Relaxed structures from a DFT study of interstitial H near the interface of amorphous Al2O3 on amorphous SiO2

They can include metastable forms and reference structures, such as a clean host or a free molecule. Learned potentials proposed many of the starting structures, and made any amorphous part.

A periodic cell (Al52HO148Si35, charge +1), relaxed in r2SCAN:
236
Lattice="11 0 0 0 11 0 0 0 24.3453" pbc="T T T"
Al 5.42 1.039 0.04
Al 2.489 2.803 0.003
O 0.904 2.031 0.195
Si 7.01 7.488 0.241
O 3.845 8.956 0.208
O 3.073 6.058 0.34
O 4.156 2.213 0.375
Si 8.752 5.213 0.37
Al 5.864 4.879 0.586
O 2.276 10.785 0.718
Al 10.477 2.895 0.806
Al 0.548 0.452 0.97
O 7.527 4.411 1.133
O 5.962 6.603 1.175
Al 9.828 7.774 1.158
O 8.058 8.35 1.201
O 9.756 1.379 1.354
O 1.756 8.213 1.492
Al 3.734 10.197 1.545
O 9.423 6.074 1.61
O 5.148 0.258 1.68
O 2.539 3.406 1.712
Al 2.346 6.551 1.806
Al 4.15 2.888 2.078
O 5.331 4.139 2.085
O 10.825 3.593 2.397
Al 8.539 1.264 2.61
O 10.486 8.505 2.572
O 1.137 5.61 2.692
O 0.545 10.885 2.674
Al 7.426 9.099 2.808
O 7.509 10.85 2.766
Al 10.242 5.211 2.918
Al 5.347 6.861 2.9
Al 1.224 9.222 2.872
O 7.083 2.299 2.999
Al 1.496 3.807 3.035
Al 7.054 4.168 2.966
O 5.807 8.521 2.962
O 3.051 9.904 3.139
Al 5.93 0.884 3.201
O 3.58 6.614 3.182
O 4.343 1.991 3.589
O 8.673 4.443 3.706
O 6.282 5.673 3.893
Al 0.199 0.857 4.067
O 9.479 1.348 4.117
O 1.42 2.149 4.08
O 8.395 8.382 4.077
O 2.676 4.159 4.346
O 10.207 6.245 4.319
Al 10.196 7.984 4.311
O 0.974 8.548 4.495
Al 3.853 10.336 4.633
Al 3.014 5.83 4.74
O 5.549 10.894 4.655
Al 3.104 2.402 4.94
H 0.517 2.846 5.113
Al 9.107 5.218 5.337
O 2.952 0.576 5.542
O 0.229 10.86 5.548
Al 9.047 2.171 5.642
O 10.714 3.137 5.615
O 3.566 8.865 5.592
Al 6.171 5.983 5.717
O 4.37 5.739 5.8
Al 7.882 8.206 5.781
O 7.959 6.393 5.977
Al 1.886 8.355 5.955
Al 6.591 0.043 6.133
O 1.977 6.614 6.102
O 8.017 10.007 6.114
O 7.045 1.722 6.225
O 8.487 3.74 6.234
O 6.092 7.782 6.153
O 9.85 8.311 6.197
Al 1.621 0.155 6.615
O 3.476 3.003 6.621
Al 9.739 10.308 6.568
O 10.313 5.495 6.704
O 9.512 1.109 6.929
O 6.055 4.572 6.936
Al 4.749 8.643 6.864
Al 7.112 3.227 7.158
Al 10.832 3.925 7.187
Al 4.301 4.56 7.237
O 5.628 10.131 7.24
O 1.725 9.514 7.352
Al 9.837 6.913 7.627
O 1.283 1.439 7.742
O 1.471 4.212 7.678
Al 1.803 5.931 7.8
Al 2.494 2.815 8.263
O 3.498 5.835 8.325
O 10.212 10.353 8.299
Al 10.544 1.234 8.446
O 10.08 3.04 8.502
O 0.463 6.957 8.459
O 4.042 8.81 8.501
O 8.777 8.079 8.553
O 8.682 5.62 8.743
O 7.276 3.243 8.949
O 4.23 3.541 8.909
Al 2.459 9.409 9.021
Al 5.751 9.637 8.993
Al 8.969 9.651 9.327
O 7.368 10.384 9.341
Al 8.91 3.99 9.434
Al 7.733 6.947 9.397
O 6.231 7.911 9.586
O 5.101 0.145 9.719
Al 5.748 3.609 9.852
O 1.9 2.738 9.956
O 2.469 10.89 9.961
Al 3.663 5.36 10.145
O 1.738 5.456 10.187
Al 0.682 6.892 10.243
O 10.868 0.981 10.257
O 1.898 8.23 10.284
O 5.567 5.272 10.354
Al 6.704 0.648 10.544
Al 1.613 1.246 10.861
O 8.325 1.256 10.928
O 9.774 4.149 10.938
O 9.492 9.867 10.948
O 5.911 2.402 11.14
O 7.757 6.698 11.13
O 3.99 6.891 11.092
O 10.287 7.25 11.143
Al 4.058 10.852 11.113
Al 5.841 6.968 11.186
Si 9.656 0.418 11.285
Al 1.491 3.961 11.296
Si 2.927 8.006 11.613
O 3.316 4.158 11.679
O 3.686 9.345 11.865
O 5.829 10.916 11.955
O 3.105 1 12.072
Si 9.035 7.071 12.132
O 0.944 2.373 12.231
O 7.598 3.978 12.261
Si 9.177 4.299 12.44
Si 6.437 2.964 12.633
O 0.891 4.965 12.618
O 1.978 7.387 12.739
O 5.982 7.799 12.72
O 10.165 0.653 12.797
O 9.259 5.775 13.064
O 8.552 8.258 13.105
O 5.31 3.884 13.339
Si 3.705 4.044 13.282
Si 10.798 2.037 13.376
Si 6.098 0.238 13.525
O 6.865 1.686 13.532
O 9.742 3.225 13.471
Si 1.639 6.004 13.565
Si 3.245 1.123 13.714
Si 7.053 8.395 13.758
O 3.116 2.709 14.012
O 3.078 5.34 14.027
O 6.875 9.989 14.139
O 4.655 0.51 14.195
O 2.129 0.222 14.437
O 0.694 6.453 14.767
O 0.205 1.794 14.911
O 6.982 7.6 15.161
Si 1.074 0.625 15.606
O 0.205 10.367 16.07
Si 0 6.491 16.207
O 9.814 5.393 16.378
O 10.39 7.962 16.501
Si 6.86 7.753 16.759
O 1.867 1.212 16.864
O 7.145 9.34 17.096
O 5.401 7.247 17.232
Si 10.715 9.358 17.239
O 1.155 6.19 17.28
O 8.109 1.135 17.539
O 7.799 6.652 17.48
Si 8.832 5.438 17.678
O 1.739 3.648 17.757
O 8.161 3.941 17.875
O 3.216 8.297 17.909
Si 7.937 10.509 17.93
O 9.443 9.963 18.011
Si 1.942 2.116 18.182
Si 1.891 5.172 18.27
O 3.441 5.638 18.256
Si 4.221 7.073 18.289
O 0.795 9.164 18.411
Si 8.07 2.453 18.55
O 3.393 1.917 18.876
O 9.739 5.949 18.929
Si 2.262 8.994 19.006
O 0.86 1.555 19.283
O 7.14 10.567 19.337
O 6.713 2.192 19.428
O 2.843 10.423 19.437
O 9.255 2.416 19.682
O 1.142 5.224 19.719
O 4.7 7.215 19.847
Si 3.452 0.781 20.033
Si 6.487 0.769 20.194
Si 10.672 5.704 20.222
O 2.286 8.01 20.296
O 4.94 0.544 20.492
Si 0.914 1.331 20.9
Si 3.632 7.497 21.049
Si 9.626 3.082 21.122
O 9.808 4.654 21.079
O 2.501 1.276 21.28
O 10.87 6.899 21.263
O 0.264 10.977 21.505
O 7.151 0.667 21.641
O 0.061 2.498 21.604
O 4.25 8.709 21.927
O 3.358 6.226 21.984
O 8.469 2.809 22.219
O 9.843 8.999 22.255
Si 10.949 7.816 22.56
Si 10.328 10.448 22.713
Si 7.919 1.417 22.815
O 1.45 8.369 22.834
O 9.188 0.477 23.149
O 2.523 4.004 23.153
Si 3.473 5.296 23.301
Si 4.866 9.247 23.282
O 5.034 10.818 23.275
O 5.035 4.838 23.471
O 6.266 8.464 23.594
O 7.879 6.308 23.85
O 10.464 7.242 24
O 7.006 1.658 24.121
O 9.794 4.152 24.186
O 0.1 10.182 24.169
Al 1.915 9.155 24.284

A periodic cell (Al52HO148Si35, charge +1), relaxed in r2SCAN:
236
Lattice="11 0 0 0 11 0 0 0 24.3453" pbc="T T T"
Al 5.384 1 0.087
Al 2.502 2.875 0.063
O 2.896 6.353 0.178
Si 7.122 7.425 0.229
O 1.028 1.953 0.341
O 4.189 8.734 0.339
O 4.092 2.152 0.428
Si 8.892 5.171 0.4
Al 5.999 4.827 0.562
O 2.386 10.346 0.566
Al 0.857 0.222 0.742
Al 10.513 2.814 0.845
O 7.649 4.358 1.138
O 9.475 1.522 1.224
O 6.063 6.554 1.167
Al 9.855 7.788 1.2
O 8.089 8.328 1.224
O 9.507 6.07 1.644
O 1.869 8.052 1.649
Al 3.833 10.041 1.581
O 5.138 0.223 1.718
O 2.642 3.617 1.722
Al 2.392 6.385 1.887
Al 4.195 2.908 2.102
O 5.427 4.104 2.051
O 10.899 3.543 2.424
O 0.644 10.877 2.51
Al 8.486 1.278 2.576
O 10.525 8.534 2.592
O 1.174 5.559 2.827
Al 7.419 9.092 2.816
O 7.489 10.84 2.793
Al 5.424 6.793 2.898
Al 1.268 9.191 2.869
Al 7.118 4.124 2.981
Al 10.299 5.171 2.953
O 5.806 8.476 2.953
O 7.064 2.283 3.103
Al 1.541 3.748 3.084
O 3.67 6.46 3.173
O 3.072 9.883 3.159
Al 5.917 0.861 3.25
O 4.354 1.992 3.599
O 8.745 4.396 3.704
Al 0.255 0.81 3.928
O 6.349 5.62 3.911
O 9.556 1.358 4.015
O 1.48 2.092 4.054
O 8.396 8.372 4.074
O 10.2 6.251 4.327
Al 10.206 7.988 4.323
O 2.696 4.099 4.413
O 0.991 8.543 4.508
Al 3.854 10.285 4.672
O 5.533 10.848 4.676
Al 3.028 5.777 4.777
Al 3.156 2.36 4.981
H 0.614 2.809 5.098
Al 9.103 5.217 5.334
Al 9.252 2.25 5.511
O 0.223 10.871 5.47
O 2.964 0.544 5.563
O 10.827 3.185 5.581
O 3.558 8.81 5.614
Al 6.197 5.951 5.742
O 4.397 5.696 5.812
Al 7.874 8.21 5.783
O 7.98 6.393 5.998
Al 1.874 8.323 5.978
O 8.448 3.672 6.134
O 1.992 6.583 6.134
O 6.089 7.744 6.145
O 7.982 10.017 6.103
Al 6.527 0.028 6.197
O 9.844 8.329 6.186
O 6.729 1.694 6.439
Al 9.705 10.343 6.5
Al 1.59 0.144 6.588
O 3.51 2.969 6.661
O 10.289 5.466 6.712
O 9.487 1.155 6.827
Al 4.732 8.558 6.894
O 6.098 4.589 6.992
Al 7.118 3.188 7.168
Al 10.905 3.938 7.185
Al 4.338 4.543 7.268
O 5.603 10.037 7.26
O 1.692 9.512 7.35
Al 9.814 6.897 7.63
O 1.258 1.448 7.704
O 1.524 4.218 7.691
Al 1.844 5.935 7.868
O 10.155 10.406 8.237
Al 2.52 2.796 8.267
O 3.552 5.852 8.339
Al 10.516 1.253 8.398
O 10.082 3.058 8.458
O 0.452 6.951 8.459
O 8.754 8.091 8.531
O 4.001 8.766 8.52
O 8.695 5.651 8.755
O 4.246 3.563 8.943
O 7.314 3.269 8.967
Al 2.433 9.401 9.023
Al 5.718 9.618 9.009
Al 8.937 9.673 9.279
O 7.334 10.388 9.331
Al 8.928 4.013 9.418
Al 7.725 6.967 9.414
O 6.215 7.915 9.62
O 5.068 0.133 9.72
O 1.905 2.726 9.946
Al 5.786 3.628 9.855
O 2.439 10.88 9.963
O 1.75 5.46 10.148
O 10.845 0.998 10.216
Al 3.698 5.355 10.155
Al 0.673 6.887 10.248
O 1.89 8.219 10.297
O 5.591 5.283 10.386
Al 6.678 0.65 10.531
Al 1.588 1.241 10.85
O 8.304 1.246 10.916
O 9.786 4.158 10.924
O 9.495 9.865 10.892
O 5.902 2.405 11.132
O 7.762 6.725 11.147
O 3.995 6.881 11.129
Al 4.038 10.848 11.12
Si 9.644 0.414 11.246
Al 5.851 6.976 11.237
O 10.292 7.254 11.161
Al 1.493 3.961 11.278
Si 2.922 8 11.625
O 3.308 4.16 11.675
O 3.687 9.337 11.869
O 5.815 10.924 11.953
O 3.079 0.989 12.077
O 0.93 2.377 12.212
O 7.593 3.985 12.232
Si 9.041 7.082 12.15
Si 9.173 4.302 12.422
Si 6.43 2.977 12.62
O 0.886 4.982 12.584
O 10.166 0.639 12.756
O 1.971 7.396 12.759
O 6.01 7.782 12.792
O 9.252 5.77 13.065
O 8.576 8.268 13.132
Si 10.78 2.025 13.349
O 5.303 3.898 13.328
Si 3.696 4.045 13.279
O 9.726 3.214 13.445
Si 6.094 0.256 13.518
O 6.855 1.705 13.526
Si 1.622 6.003 13.563
Si 3.234 1.119 13.717
Si 7.086 8.425 13.805
O 3.11 2.708 14.004
O 3.057 5.333 14.028
O 6.897 10.028 14.135
O 4.649 0.513 14.192
O 2.123 0.224 14.454
O 0.66 6.427 14.763
O 0.169 1.772 14.885
O 7.06 7.728 15.26
Si 1.06 0.642 15.612
O 0.221 10.388 16.133
Si 10.969 6.532 16.203
O 9.787 5.444 16.433
O 10.329 8.003 16.436
O 1.844 1.294 16.84
Si 6.869 7.846 16.855
O 5.394 7.291 17.222
O 1.134 6.284 17.283
O 7.081 9.423 17.312
Si 10.676 9.354 17.251
O 8.149 1.192 17.608
O 7.795 6.734 17.579
O 1.716 3.739 17.673
Si 8.838 5.523 17.755
O 3.206 8.338 17.907
O 8.195 4.018 17.959
Si 1.878 2.216 18.144
O 9.438 9.984 18.053
Si 7.957 10.593 18.082
Si 1.866 5.238 18.25
O 3.421 5.697 18.266
Si 4.216 7.12 18.277
O 0.717 9.011 18.421
Si 8.009 2.525 18.593
O 3.308 2.006 18.879
O 9.76 6.056 18.985
Si 2.204 9 18.98
O 0.755 1.708 19.228
O 6.523 2.295 19.238
O 2.634 10.507 19.282
O 7.289 10.774 19.564
O 1.129 5.225 19.705
O 4.722 7.28 19.83
Si 3.34 0.783 19.943
O 9.054 2.427 19.86
Si 6.34 0.959 20.16
O 4.842 0.403 20.256
Si 10.686 5.729 20.27
O 2.321 8.097 20.324
Si 0.809 1.379 20.831
Si 3.657 7.519 21.033
O 9.752 4.698 21.085
O 2.396 1.22 21.218
Si 9.593 3.13 21.23
O 0.003 0.077 21.331
O 10.998 6.838 21.37
O 0.076 2.585 21.611
O 6.641 1.36 21.671
O 3.371 6.195 21.899
O 4.269 8.632 22.041
O 9.882 8.955 22.147
O 8.581 2.855 22.462
Si 0.001 7.863 22.595
Si 10.102 10.49 22.557
O 8.69 0.24 22.74
Si 7.734 1.528 22.825
O 1.5 8.391 22.896
O 2.476 4.081 23.225
Si 3.427 5.37 23.279
Si 5.054 9.152 23.315
O 5.151 10.72 23.338
O 6.46 8.359 23.48
O 4.956 4.904 23.585
O 7.988 6.232 23.862
O 10.504 7.326 24.045
O 10.798 10.46 24.009
O 6.917 1.734 24.206
O 10.017 4.191 24.243
Al 2.385 8.478 24.34

A periodic cell (Al52HO148Si35, charge -1), relaxed in r2SCAN:
236
Lattice="11 0 0 0 11 0 0 0 24.3453" pbc="T T T"
Al 2.301 8.721 0.005
Al 5.295 0.985 0.128
Al 2.462 2.904 0.105
Si 7.085 7.404 0.139
O 4.125 8.665 0.231
O 0.988 1.971 0.336
O 2.952 6.129 0.261
Si 8.868 5.168 0.399
O 4.038 2.164 0.486
Al 5.965 4.787 0.539
O 2.481 10.397 0.646
Al 0.941 0.258 0.806
Al 10.474 2.83 0.856
O 7.616 4.363 1.118
O 6.035 6.543 1.09
O 8.026 8.354 1.114
O 9.383 1.57 1.178
Al 9.795 7.785 1.175
O 9.473 6.076 1.639
O 1.812 8.045 1.577
O 5.138 0.198 1.732
O 2.549 3.645 1.744
Al 4.078 9.777 1.737
Al 2.321 6.361 1.871
O 5.376 4.12 2.033
Al 4.105 2.963 2.157
O 10.84 3.577 2.409
O 10.451 8.593 2.527
O 0.631 10.893 2.527
Al 8.472 1.334 2.591
O 5.58 8.617 2.594
Al 7.293 9.175 2.657
Al 5.345 6.836 2.79
Al 1.249 9.195 2.849
O 7.461 10.898 2.762
O 1.122 5.577 2.884
Al 7.072 4.172 2.986
Al 10.246 5.187 3.008
O 7.038 2.327 3.104
O 3.62 6.525 3.139
Al 1.456 3.736 3.174
O 3.049 9.817 3.171
Al 5.87 0.92 3.259
O 4.36 2.019 3.611
O 8.685 4.439 3.704
O 6.273 5.708 3.818
Al 0.296 0.879 3.948
O 8.182 8.364 3.895
O 9.594 1.43 3.977
O 1.554 2.078 3.953
Al 10.089 8.061 4.23
O 10.116 6.332 4.328
O 2.758 4.117 4.353
O 0.914 8.55 4.452
O 5.459 10.82 4.622
Al 3.024 5.793 4.741
Al 3.765 10.309 4.69
Al 3.102 2.401 4.977
Al 9.399 2.491 5.403
Al 9.083 5.273 5.398
O 10.775 3.572 5.456
O 0.239 10.912 5.472
O 2.951 0.607 5.564
Al 7.741 8.268 5.638
O 3.457 8.837 5.625
Al 6.155 5.972 5.702
O 4.39 5.672 5.778
O 7.866 6.447 5.863
O 5.975 7.802 6.021
Al 1.739 8.344 5.991
O 9.576 8.505 5.972
O 7.858 10.137 5.974
O 8.345 3.713 6.102
O 2.03 6.57 6.071
Al 6.397 0.089 6.171
Al 9.585 10.5 6.355
O 6.462 1.746 6.452
Al 1.594 0.211 6.612
O 9.473 1.297 6.689
O 3.445 3.027 6.676
O 10.17 5.689 6.833
H 0.444 8.227 6.851
Al 4.657 8.58 6.875
O 6.081 4.616 7.012
Al 10.843 4.107 7.126
Al 7.066 3.178 7.151
Al 4.342 4.549 7.26
O 5.551 10.043 7.253
Al 10.244 7.348 7.401
O 1.871 9.695 7.437
O 1.234 1.519 7.703
O 1.459 4.292 7.738
Al 1.911 5.973 7.786
O 10.061 10.491 8.103
Al 10.485 1.33 8.296
Al 2.448 2.865 8.254
O 3.58 5.87 8.329
O 10.066 3.104 8.396
O 8.984 8.015 8.536
O 0.607 6.894 8.578
O 4.059 8.704 8.571
O 8.337 5.384 8.814
O 7.251 3.023 8.958
O 4.226 3.606 8.982
Al 5.75 9.56 8.983
Al 2.511 9.409 9.062
Al 8.974 9.652 9.204
Al 7.856 6.904 9.335
O 7.364 10.343 9.289
Al 8.852 3.886 9.428
O 6.332 7.865 9.549
O 5.1 0.068 9.738
Al 5.796 3.577 9.85
O 1.942 2.728 9.969
O 2.492 10.861 10.047
O 10.868 1.002 10.148
Al 3.766 5.336 10.145
O 1.884 5.427 10.309
Al 0.806 6.842 10.318
O 5.635 5.222 10.434
O 1.979 8.225 10.369
Al 6.709 0.625 10.487
Al 1.611 1.228 10.823
O 9.565 9.838 10.809
O 8.334 1.207 10.891
O 9.772 4.062 10.919
O 7.886 6.776 11.11
O 4.103 6.886 11.111
Si 9.69 0.387 11.173
O 5.909 2.373 11.168
Al 5.967 6.933 11.172
Al 4.084 10.819 11.159
Al 1.602 3.925 11.343
O 10.449 7.216 11.268
Si 3.028 7.973 11.661
O 3.388 4.077 11.78
O 5.891 10.886 11.949
O 3.752 9.325 11.967
O 3.16 0.986 12.121
O 0.978 2.319 12.219
Si 9.133 7.045 12.153
O 7.597 3.96 12.275
Si 9.186 4.245 12.411
Si 6.454 2.927 12.646
O 10.203 0.587 12.696
O 0.95 4.889 12.681
O 2.107 7.313 12.801
O 6.102 7.737 12.75
O 9.287 5.712 13.059
O 8.669 8.214 13.175
Si 10.801 1.967 13.313
O 9.746 3.153 13.438
O 5.354 3.804 13.449
Si 3.749 3.972 13.371
Si 6.166 0.207 13.51
O 6.928 1.652 13.535
Si 1.703 5.942 13.605
Si 3.307 1.067 13.75
Si 7.155 8.374 13.779
O 3.151 2.639 14.111
O 3.112 5.26 14.134
O 6.967 9.974 14.132
O 4.729 0.458 14.214
O 2.203 0.157 14.498
O 0.188 1.687 14.849
O 0.722 6.415 14.786
O 7.063 7.668 15.239
Si 1.09 0.585 15.59
O 0.25 10.323 16.102
Si 10.987 6.494 16.198
O 9.806 5.401 16.427
O 10.325 7.955 16.44
Si 6.872 7.797 16.826
O 1.807 1.254 16.853
O 5.4 7.248 17.226
Si 10.686 9.315 17.227
O 1.122 6.255 17.315
O 7.093 9.378 17.275
O 8.157 1.161 17.598
O 7.799 6.69 17.562
O 1.697 3.704 17.698
Si 8.849 5.485 17.741
O 8.199 3.981 17.948
O 3.212 8.301 17.899
O 9.447 9.959 18.019
Si 7.96 10.553 18.045
Si 1.859 2.176 18.151
Si 1.855 5.205 18.272
O 3.414 5.654 18.263
Si 4.216 7.078 18.277
O 0.722 8.989 18.408
Si 8.021 2.49 18.592
O 3.296 1.958 18.871
O 9.758 6.02 18.98
Si 2.205 8.955 18.975
O 0.748 1.669 19.244
O 6.541 2.251 19.244
O 2.648 10.452 19.305
O 7.274 10.712 19.516
O 1.12 5.199 19.729
O 4.71 7.224 19.83
Si 3.338 0.747 19.949
O 9.07 2.411 19.853
Si 6.359 0.903 20.151
O 4.846 0.392 20.256
Si 10.672 5.713 20.281
O 2.299 8.02 20.295
Si 0.809 1.375 20.855
Si 3.645 7.495 21.038
O 9.727 4.686 21.089
O 2.397 1.195 21.218
Si 9.58 3.114 21.241
O 10.991 0.091 21.373
O 10.963 6.849 21.358
O 0.078 2.599 21.605
O 6.722 1.232 21.653
O 4.25 8.703 21.927
O 3.382 6.21 21.953
O 9.895 8.977 22.187
O 8.555 2.823 22.449
Si 0 7.856 22.605
Si 10.14 10.5 22.637
O 8.735 0.241 22.883
Si 7.725 1.496 22.871
O 1.51 8.375 22.884
O 2.523 3.995 23.151
Si 3.457 5.298 23.294
Si 5.008 9.143 23.253
O 5.142 10.707 23.343
O 6.401 8.311 23.375
O 5.01 4.838 23.495
O 7.998 6.227 23.817
O 10.498 7.315 24.04
O 10.921 10.447 24.041
O 6.819 1.746 24.175
O 9.987 4.195 24.215

A periodic cell (Al52HO148Si35, charge -1), relaxed in r2SCAN:
236
Lattice="11 0 0 0 11 0 0 0 24.3453" pbc="T T T"
Al 2.353 8.736 0.012
Al 5.35 0.984 0.131
Al 2.526 2.896 0.07
Si 7.172 7.473 0.141
O 2.908 6.189 0.182
O 4.178 8.684 0.233
O 1.034 1.986 0.298
Si 8.923 5.222 0.4
O 4.118 2.195 0.467
Al 6.004 4.852 0.52
O 2.528 10.422 0.621
Al 0.977 0.264 0.761
Al 10.52 2.863 0.808
O 9.425 1.598 1.124
O 7.656 4.409 1.086
O 6.116 6.598 1.072
O 8.1 8.402 1.147
Al 9.863 7.819 1.238
O 1.851 8.102 1.6
O 5.175 0.203 1.731
O 2.608 3.675 1.68
O 9.509 6.107 1.663
Al 2.343 6.406 1.808
Al 4.116 9.79 1.752
O 5.42 4.195 2.022
Al 4.166 3.014 2.135
O 10.891 3.606 2.37
Al 8.478 1.383 2.523
O 0.67 10.927 2.486
O 10.51 8.622 2.597
O 5.632 8.653 2.602
Al 7.346 9.205 2.708
O 1.181 5.598 2.843
Al 5.421 6.878 2.752
O 7.498 10.933 2.77
Al 1.29 9.235 2.914
Al 7.107 4.212 2.973
Al 10.302 5.211 3.011
O 3.702 6.539 2.996
O 7.052 2.368 3.065
Al 1.526 3.767 3.107
O 3.091 9.834 3.194
Al 5.902 0.93 3.265
O 4.42 2.043 3.573
O 8.722 4.474 3.694
Al 0.289 0.985 3.846
O 6.31 5.768 3.837
O 9.591 1.538 3.894
O 1.603 2.132 3.902
O 8.204 8.388 3.957
O 2.893 4.13 4.247
O 10.171 6.364 4.33
Al 10.163 8.11 4.311
O 0.966 8.615 4.55
Al 3.098 5.832 4.562
O 5.485 10.84 4.646
Al 3.795 10.297 4.734
Al 3.174 2.425 4.917
Al 9.391 2.556 5.344
O 0.195 0.067 5.357
O 10.804 3.598 5.4
Al 9.125 5.322 5.385
H 1.914 6.592 5.36
O 2.99 0.66 5.525
Al 6.179 6.081 5.703
Al 7.865 8.334 5.732
O 3.491 8.81 5.662
O 4.336 5.87 5.766
O 7.937 6.5 5.922
O 9.732 8.691 5.957
O 8.336 3.769 6.077
Al 1.782 8.335 6.095
O 7.844 10.168 6.071
Al 6.375 0.104 6.235
O 6.059 7.859 6.168
Al 9.616 10.529 6.312
Al 1.543 0.341 6.47
O 6.428 1.774 6.494
O 9.443 1.369 6.636
O 3.506 3.086 6.628
O 10.248 5.664 6.813
O 6.052 4.691 6.919
Al 4.652 8.576 6.942
Al 7.024 3.243 7.098
Al 10.992 4.103 7.058
Al 4.308 4.68 7.197
O 1.665 9.82 7.231
O 5.451 10.112 7.316
O 1.184 1.657 7.574
O 1.584 4.396 7.685
O 1.695 7.547 7.684
O 10.003 10.584 8.083
Al 10.425 1.41 8.207
Al 2.494 2.893 8.158
Al 9.769 6.61 8.155
O 10.092 3.224 8.373
O 3.695 5.927 8.351
Al 1.842 5.976 8.458
O 8.797 8.05 8.618
O 3.961 8.777 8.613
Al 2.192 9.044 8.787
O 7.259 3.22 8.915
O 8.431 5.612 8.851
O 4.305 3.642 9.013
Al 5.62 9.616 9.061
Al 8.894 9.739 9.143
O 0.11 6.277 9.2
O 7.26 10.377 9.244
Al 8.845 3.962 9.399
Al 7.629 7.028 9.507
O 6.148 7.936 9.748
O 2.163 10.628 9.83
O 2.013 2.637 9.861
Al 5.835 3.541 9.933
O 5.032 0.066 9.977
O 10.783 1.123 10.051
Al 3.956 5.332 10.058
O 2.103 5.316 10.152
O 1.879 7.942 10.443
O 5.766 5.229 10.488
Al 6.725 0.557 10.572
Al 1.466 1.17 10.653
O 8.305 1.381 10.679
Al 0.654 6.567 10.842
O 9.481 9.967 10.752
Al 3.615 10.639 10.851
O 9.512 4.193 10.983
Si 9.599 0.52 11.07
Al 1.736 3.867 11.2
O 4.095 6.755 11.235
O 7.814 6.877 11.248
O 5.92 2.342 11.279
Al 5.907 6.962 11.393
O 10.395 7.465 11.595
Si 3.006 7.883 11.663
O 3.404 3.945 11.811
O 3.767 9.248 11.823
O 2.807 0.788 11.933
O 6.602 10.595 12.007
O 0.916 2.48 12.09
O 0.943 5.272 12.248
Si 9.032 7.183 12.339
Si 9.046 4.333 12.517
O 10.113 0.765 12.587
O 7.493 3.945 12.59
Si 6.377 2.848 12.814
O 2.233 7.369 12.997
O 5.994 7.636 13.013
Si 10.8 2.083 13.232
O 9.162 5.795 13.168
O 8.524 8.33 13.344
Si 3.643 3.782 13.4
Si 6.233 0.06 13.471
Si 3.17 0.849 13.541
O 9.846 3.331 13.486
O 5.231 3.684 13.61
Si 1.646 5.963 13.571
O 4.641 0.282 13.71
O 6.849 1.571 13.689
O 3.039 2.394 13.997
Si 7.035 8.349 14.013
O 2.842 5.001 14.129
O 2.151 10.95 14.415
O 6.71 9.893 14.469
O 0.273 1.682 14.715
O 0.58 6.266 14.721
O 7.133 7.57 15.428
Si 1.084 0.531 15.494
O 0.129 10.382 16.072
Si 10.962 6.432 16.197
O 10.426 7.939 16.44
O 9.726 5.423 16.476
O 1.884 1.186 16.721
Si 6.854 7.729 16.995
Si 10.684 9.33 17.215
O 1.128 6.107 17.256
O 5.383 7.111 17.262
O 7.013 9.312 17.453
O 8.159 1.1 17.645
O 1.598 3.571 17.71
Si 8.851 5.463 17.847
O 7.787 6.668 17.787
O 3.103 8.051 17.812
O 8.234 3.943 18.004
O 9.409 9.864 18.029
Si 1.852 2.031 18.077
Si 7.94 10.502 18.131
Si 1.833 5.071 18.259
O 3.409 5.467 18.252
Si 4.167 6.912 18.267
O 0.772 9.119 18.375
Si 8.048 2.445 18.623
O 3.275 1.896 18.846
Si 2.265 8.909 18.881
O 2.979 10.33 19.042
O 0.742 1.386 19.098
O 9.813 5.967 19.057
O 6.561 2.248 19.264
O 7.31 10.722 19.622
O 1.153 5.137 19.736
O 4.646 7.167 19.804
Si 3.396 0.638 19.867
O 9.104 2.343 19.874
Si 6.4 0.938 20.226
O 2.301 8.104 20.288
O 4.884 0.459 20.358
Si 10.725 5.627 20.354
Si 0.789 1.201 20.728
Si 3.627 7.514 21.029
O 2.343 0.872 21.097
O 9.767 4.589 21.143
Si 9.713 3.003 21.241
O 10.795 0.09 21.321
O 0.272 2.571 21.398
O 0.06 6.721 21.464
O 6.801 1.36 21.694
O 3.344 6.211 21.908
O 4.317 8.675 21.92
O 9.958 8.876 22.179
O 8.876 2.562 22.545
Si 0.087 7.807 22.649
Si 10.09 10.412 22.629
Si 7.816 1.395 22.936
O 1.582 8.382 22.879
O 8.614 10.99 22.937
O 2.579 3.986 23.115
Si 5.055 9.162 23.247
Si 3.459 5.324 23.257
O 5.172 10.731 23.316
O 6.472 8.374 23.385
O 5.025 4.92 23.492
O 8.088 6.302 23.812
O 10.95 10.467 23.985
O 10.61 7.347 24.121
O 6.904 1.706 24.224
O 10.038 4.256 24.201
